Relaxed crystal structures

LaPtIn4 (Cmcm), relaxed in r2SCAN:
{"group": "Cmcm", "cell": {"a": 4.576, "b": 16.978, "c": 7.452}, "sites": [["La", "4c", 0, 0.3781, 0.25], ["Pt", "4c", 0, 0.7254, 0.25], ["In", "4a", 0, 0, 0], ["In", "4c", 0, 0.568, 0.25], ["In", "8f", 0, 0.1839, 0.0501]]}

YPtGa4 (Cmcm), relaxed in r2SCAN:
{"group": "Cmcm", "cell": {"a": 4.219, "b": 15.341, "c": 6.725}, "sites": [["Y", "4c", 0, 0.3767, 0.25], ["Pt", "4c", 0, 0.7211, 0.25], ["Ga", "4a", 0, 0, 0], ["Ga", "4c", 0, 0.5608, 0.25], ["Ga", "8f", 0, 0.1776, 0.0494]]}

CePtIn4 (Cmcm), relaxed in r2SCAN:
{"group": "Cmcm", "cell": {"a": 4.553, "b": 16.841, "c": 7.457}, "sites": [["Ce", "4c", 0, 0.3768, 0.25], ["Pt", "4c", 0, 0.7257, 0.25], ["In", "4a", 0, 0, 0], ["In", "4c", 0, 0.5667, 0.25], ["In", "8f", 0, 0.1831, 0.0497]]}

ScPtGa4 (Cmcm), no spin, relaxed in r2SCAN:
{"group": "Cmcm", "cell": {"a": 4.119, "b": 14.845, "c": 6.753}, "sites": [["Sc", "4c", 0, 0.371, 0.25], ["Pt", "4c", 0, 0.7216, 0.25], ["Ga", "4a", 0, 0, 0], ["Ga", "4c", 0, 0.5543, 0.25], ["Ga", "8f", 0, 0.1751, 0.0462]]}

ScPtGa4 (Cmcm), relaxed in r2SCAN:
{"group": "Cmcm", "cell": {"a": 4.119, "b": 14.845, "c": 6.753}, "sites": [["Sc", "4c", 0, 0.371, 0.25], ["Pt", "4c", 0, 0.7216, 0.25], ["Ga", "4a", 0, 0, 0], ["Ga", "4c", 0, 0.5543, 0.25], ["Ga", "8f", 0, 0.1751, 0.0462]]}

LaPdAl4 (Pmma), relaxed in r2SCAN:
{"group": "Pmma", "cell": {"a": 7.861, "b": 4.173, "c": 7.109}, "sites": [["La", "2e", 0.25, 0, 0.3635], ["Pd", "2e", 0.25, 0, 0.8069], ["Al", "2a", 0, 0, 0], ["Al", "2f", 0.25, 0.5, 0.0406], ["Al", "4j", 0.0697, 0.5, 0.6874]]}

LaRhAl4 (Pmma), no spin, relaxed in r2SCAN:
{"group": "Pmma", "cell": {"a": 7.778, "b": 4.168, "c": 7.076}, "sites": [["La", "2e", 0.25, 0, 0.3804], ["Rh", "2e", 0.25, 0, 0.8117], ["Al", "2a", 0, 0, 0], ["Al", "2f", 0.25, 0.5, 0.0443], ["Al", "4j", 0.0663, 0.5, 0.7057]]}

LaPtGa4 (Cmcm), no spin, relaxed in r2SCAN:
{"group": "Cmcm", "cell": {"a": 4.356, "b": 15.933, "c": 6.698}, "sites": [["La", "4c", 0, 0.3815, 0.25], ["Pt", "4c", 0, 0.7199, 0.25], ["Ga", "4a", 0, 0, 0], ["Ga", "4c", 0, 0.5663, 0.25], ["Ga", "8f", 0, 0.1821, 0.0521]]}

YPtIn4 (Cmcm), relaxed in r2SCAN:
{"group": "Cmcm", "cell": {"a": 4.421, "b": 16.386, "c": 7.631}, "sites": [["Y", "4c", 0, 0.3716, 0.25], ["Pt", "4c", 0, 0.7296, 0.25], ["In", "4a", 0, 0, 0], ["In", "4c", 0, 0.5634, 0.25], ["In", "8f", 0, 0.1812, 0.0499]]}

ScPd2Ga7 (I4/mmm), no spin, relaxed in r2SCAN:
{"group": "I4/mmm", "cell": {"a": 4.176, "c": 19.667}, "sites": [["Sc", "2a", 0, 0, 0], ["Pd", "4e", 0, 0, 0.1707], ["Ga", "2b", 0, 0, 0.5], ["Ga", "4d", 0, 0.5, 0.25], ["Ga", "8g", 0, 0.5, 0.1007]]}

Sc3PdGa5 (P-62m), no spin, relaxed in r2SCAN:
{"group": "P-62m", "cell": {"a": 6.622, "c": 4.112}, "sites": [["Sc", "3f", 0.4237, 0, 0], ["Pd", "1a", 0, 0, 0], ["Ga", "2d", "1/3", "2/3", 0.5], ["Ga", "3g", 0.7544, 0, 0.5]]}

Y3PtIn5 (P-62m), no spin, relaxed in r2SCAN:
{"group": "P-62m", "cell": {"a": 7.48, "c": 4.465}, "sites": [["Y", "3f", 0.3968, 0, 0], ["Pt", "1a", 0, 0, 0], ["In", "2d", "1/3", "2/3", 0.5], ["In", "3g", 0.7592, 0, 0.5]]}
